Crystal record: Li2MgCdBiSb (Pmm2)

This crystal was derived from Li2MgCdBi2 (P-4m2; itself a constructed crystal) by replacing 50% of the Bi by Sb in an ordered pattern.

Our DFT code relaxed the cell in HSE06, with our DFT code's soft PAW datasets, plane waves to 420 eV, Gaussian smearing of 0.02 eV. A copy was also relaxed with r2SCAN (our DFT code), r2SCAN+SOC (our DFT code) and the machine-learned potential PET-MAD-S 1.6.

Computing times, on virtual CPUs of a shared AMD EPYC server
Method | k-points | One run
HSE06 (our DFT code) | 6×6×4 | 1.7 min on 2 CPUs
r2SCAN (our DFT code) | 6×6×4 | 59 s on 1 CPU
r2SCAN+SOC (our DFT code) | 6×6×4 | 3 min on 1 CPU
mTASK (VASP) | 6×6×4 | not given
r2SCANh (VASP) | 3×3×2 | not given
PET-MAD-S 1.6 | n/a | under 1 s on 1 CPU
One run is the wall time to compute the 6-atom cell from scratch, at fixed geometry with those k-points, plus any analysis of its bands, orbitals and charges, which differs between methods.

The crystal is orthorhombic (Pmm2). Its primitive cell in extended XYZ format, in Å:
6
Lattice="0 4.7601 0 0 0 4.7615 6.7203 0 0" pbc="T T T"
Li 0.025 0 0
Li 3.346 2.38 2.381
Mg 0.03 2.38 2.381
Cd 3.32 0 0
Sb 1.647 0 2.381
Bi 5.072 2.38 0

Property | HSE06 | r2SCAN | r2SCAN+SOC | PET-MAD-S 1.6
Band gap (eV) | 0.92 | 0.78 | 0.39 | n/a
Formation energy (eV/atom) | −0.506 | −0.510 | −0.497 | −0.523
Volume per atom (Å³) | 25.39 | 25.46 | 25.44 | 25.45
Bulk modulus (GPa) | n/a | n/a | n/a | 38
Harmonic-mean electron mass (m_e) | n/a | 0.070 | 0.053 | n/a
Harmonic-mean hole mass (m_e) | n/a | 0.14 | 0.08 | n/a
Shear modulus (GPa) | n/a | n/a | n/a | 25
Debye temperature from elasticity (K) | n/a | n/a | n/a | 244
Highest TO phonon at Γ (cm⁻¹) | 312 | 313 | n/a | 312

In HSE06 the gap is direct. mTASK in the program VASP disagrees on the band gap, giving 1.54 eV. The hybrid r2SCANh in the program VASP disagrees on the band gap, giving 1.23 eV.

At 0 K, HSE06 finds no imaginary vibration at the zone centre.